Relaxed surfaces of NaNbSSe (P63mc)

Miller indices refer to the conventional cell with roughly a = 3.5 Å, c = 14.5 Å. A slab's termination, or an adsorbate's site, needn't be the most stable one. Unless it was free, the lattice is the bulk crystal's, which may come from another functional.

A (0001) slab (4 Na, 4 Nb, 4 S and 4 Se atoms), relaxed in r2SCAN+rVV10 with the first 6 atoms held:
16
Lattice="3.4738 0 0 0 6.0167 0 0 0 29.2738" pbc="T T F"
Se 1.737 1.003 12.535
Se 0 4.011 12.535
Na 0 0 14.637
Na 1.737 3.008 14.637
S 0 2.006 16.562
S 1.737 5.014 16.562
Na 0 0.01 7.589
S 0 4 9.345
S 1.737 1.013 9.359
Nb 1.737 3.021 10.849
Nb 0 6.005 10.867
Nb 1.737 3.021 18.091
Nb 0 6.004 18.091
Se 0 1.984 19.738
Se 1.737 5.037 19.759
Na 1.737 3.001 21.647

A (0001) slab (2 Na, 2 Nb, 2 S and 2 Se atoms), relaxed in r2SCAN+rVV10 with the first 3 atoms held:
8
Lattice="3.4738 0 0 -1.7369 3.0084 0 0 0 27.1715" pbc="T T F"
Nb 0 0 10.863
Se 1.737 1.003 12.535
Na 0 0 14.637
Na 0 0 7.393
S 1.737 1.003 9.335
S 0 2.006 16.549
Nb 0 0 18.083
Se 0 2.006 19.732

A (10-11) slab (16 Na, 16 Nb, 16 S and 16 Se atoms), relaxed in r2SCAN+rVV10 with the first 26 atoms held:
64
Lattice="6.9475 0 0 1.7369 14.7635 0 0 0 26.601" pbc="T T F"
S 3.474 8.555 11.238
S 6.948 8.555 11.238
S 3.474 1.071 11.729
S 6.948 1.071 11.729
Na 1.737 6.465 11.828
Na 5.211 6.465 11.828
Se 3.474 11.687 11.89
Se 6.948 11.687 11.89
Se 3.474 4.203 12.381
Se 6.948 4.203 12.381
Nb 1.737 9.846 12.531
Nb 5.211 9.846 12.531
Na 1.737 13.54 13.3
Na 5.211 13.54 13.3
Nb 3.474 2.157 14.004
Nb 6.948 2.157 14.004
S 1.737 7.942 14.184
S 5.211 7.942 14.184
S 1.737 0.458 14.675
S 5.211 0.458 14.675
Na 3.474 5.852 14.773
Na 6.948 5.852 14.773
Se 1.737 11.074 14.836
Se 5.211 11.074 14.836
Se 1.737 3.59 15.326
Se 5.211 3.59 15.326
Na 2.109 14.378 7.039
S 5.283 1.565 7.16
S 5.206 9.11 8.382
S 1.732 9.167 8.353
Nb 3.848 2.872 8.619
Nb 6.671 2.915 8.601
Na 3.426 7.112 8.62
Na 7.002 7.111 8.617
S 1.751 1.407 8.785
Se 5.201 12.246 8.814
Se 1.714 12.281 8.859
Se 1.783 4.592 9.064
Se 5.235 4.868 9.321
Nb 3.478 10.441 9.595
Nb 6.926 10.441 9.597
Na 6.877 14.336 9.843
Na 3.49 13.991 10.295
Nb 1.735 2.739 11.073
Nb 5.212 2.797 11.077
Nb 3.478 9.195 15.453
Nb 6.946 9.258 15.476
Na 6.955 12.986 16.254
Nb 1.715 1.528 16.931
Nb 5.208 1.535 16.938
Na 3.374 12.533 16.881
S 3.51 7.216 17.169
S 6.995 7.49 17.384
S 5.179 14.563 17.532
S 1.726 14.607 17.557
Na 1.706 5.097 17.943
Na 5.251 5.089 17.942
Nb 2.107 9.045 17.898
Nb 4.946 9.011 17.92
Se 6.987 10.687 17.856
Se 3.465 2.874 18.36
Se 6.942 2.89 18.361
Se 3.548 10.474 19.457
Na 5.581 12.731 19.485

A (10-13) slab (16 Na, 16 Nb, 16 S and 16 Se atoms), relaxed in r2SCAN+rVV10 with the first 24 atoms held:
64
Lattice="6.9475 0 0 1.7369 17.0401 0 0 0 24.6018" pbc="T T F"
S 3.474 6.704 10.394
S 6.948 6.704 10.394
S 3.474 14.958 10.819
S 6.948 14.958 10.819
Nb 1.737 16.785 10.777
Nb 5.211 16.785 10.777
Na 3.474 12.263 11.5
Na 6.948 12.263 11.5
Nb 1.737 7.468 12.053
Nb 5.211 7.468 12.053
Se 3.474 9.417 12.088
Se 6.948 9.417 12.088
Se 1.737 0.632 12.514
Se 5.211 0.632 12.514
Na 3.474 2.946 12.776
Na 6.948 2.946 12.776
S 1.737 5.11 12.946
S 5.211 5.11 12.946
Nb 3.474 15.191 13.329
Nb 6.948 15.191 13.329
S 1.737 13.365 13.371
S 5.211 13.365 13.371
Na 1.737 10.669 14.052
Na 5.211 10.669 14.052
Se 5.209 3.067 6.878
Se 1.734 3.701 7.27
Na 3.426 6.134 7.291
Na 6.994 6.134 7.291
S 1.736 8.23 7.919
S 5.211 8.171 7.93
S 1.791 16.649 8.208
S 5.157 16.654 8.21
Nb 1.731 1.492 8.435
Nb 5.216 1.331 8.461
Na 1.744 13.912 8.817
Na 5.203 13.915 8.815
Se 5.21 11.048 9.421
Se 1.737 11.062 9.445
Nb 3.473 9.04 9.503
Nb 6.948 9.04 9.503
Na 5.21 4.607 9.881
Na 1.737 4.626 10.029
Se 3.479 2.295 10.102
Se 6.941 2.297 10.107
Nb 3.475 5.874 14.578
Nb 6.946 5.922 14.6
Se 1.744 7.856 14.682
Se 5.203 7.857 14.681
Se 1.748 16.037 15.214
Se 5.198 16.051 15.214
Na 1.687 1.3 15.483
Na 5.262 1.295 15.456
S 3.474 3.419 15.459
Nb 1.956 13.559 15.666
Nb 4.993 13.568 15.665
S 6.947 3.583 15.793
S 3.477 11.743 16.19
S 6.947 12.091 16.28
Na 6.949 9.318 16.734
Nb 2.038 4.824 16.809
Nb 4.91 4.823 16.81
Na 3.476 7.906 17.196
Se 6.947 6.475 17.297
Se 3.474 5.436 18.81

A (10-13) slab (16 Na, 16 Nb, 16 S and 16 Se atoms), relaxed in r2SCAN+rVV10 with the first 24 atoms held:
64
Lattice="6.9475 0 0 1.7369 17.0401 0 0 0 24.6018" pbc="T T F"
S 3.474 6.704 10.394
S 6.948 6.704 10.394
S 3.474 14.958 10.819
S 6.948 14.958 10.819
Nb 1.737 16.785 10.777
Nb 5.211 16.785 10.777
Na 3.474 12.263 11.5
Na 6.948 12.263 11.5
Nb 1.737 7.468 12.053
Nb 5.211 7.468 12.053
Se 3.474 9.417 12.088
Se 6.948 9.417 12.088
Se 1.737 0.632 12.514
Se 5.211 0.632 12.514
Na 3.474 2.946 12.776
Na 6.948 2.946 12.776
S 1.737 5.11 12.946
S 5.211 5.11 12.946
Nb 3.474 15.191 13.329
Nb 6.948 15.191 13.329
S 1.737 13.365 13.371
S 5.211 13.365 13.371
Na 1.737 10.669 14.052
Na 5.211 10.669 14.052
Se 1.716 3.464 7.127
Se 5.233 3.48 7.133
Na 3.475 6.057 7.285
Na 6.948 6.064 7.281
S 1.737 8.177 7.93
S 5.211 8.179 7.928
S 1.736 16.617 8.2
S 5.212 16.755 8.205
Nb 1.619 1.437 8.467
Nb 5.329 1.442 8.464
Na 1.737 13.888 8.833
Na 5.21 13.976 8.786
Se 1.737 11.044 9.426
Se 5.211 11.057 9.42
Nb 3.476 9.034 9.498
Nb 6.946 9.034 9.498
Na 1.748 4.613 9.942
Na 5.199 4.616 9.946
Se 3.475 2.279 10.076
Se 6.948 2.316 10.173
Nb 3.474 5.869 14.577
Nb 6.947 5.922 14.6
Se 1.745 7.853 14.68
Se 5.202 7.853 14.68
Se 1.747 16.032 15.215
Se 5.199 16.046 15.217
Na 5.262 1.285 15.448
Na 1.687 1.291 15.477
S 3.475 3.415 15.47
Nb 1.959 13.552 15.667
Nb 4.987 13.561 15.665
S 6.947 3.587 15.79
S 3.477 11.731 16.197
S 6.946 12.079 16.265
Na 6.945 9.323 16.737
Nb 2.043 4.826 16.817
Nb 4.905 4.826 16.817
Na 3.472 7.933 17.185
Se 6.948 6.477 17.298
Se 3.474 5.463 18.811
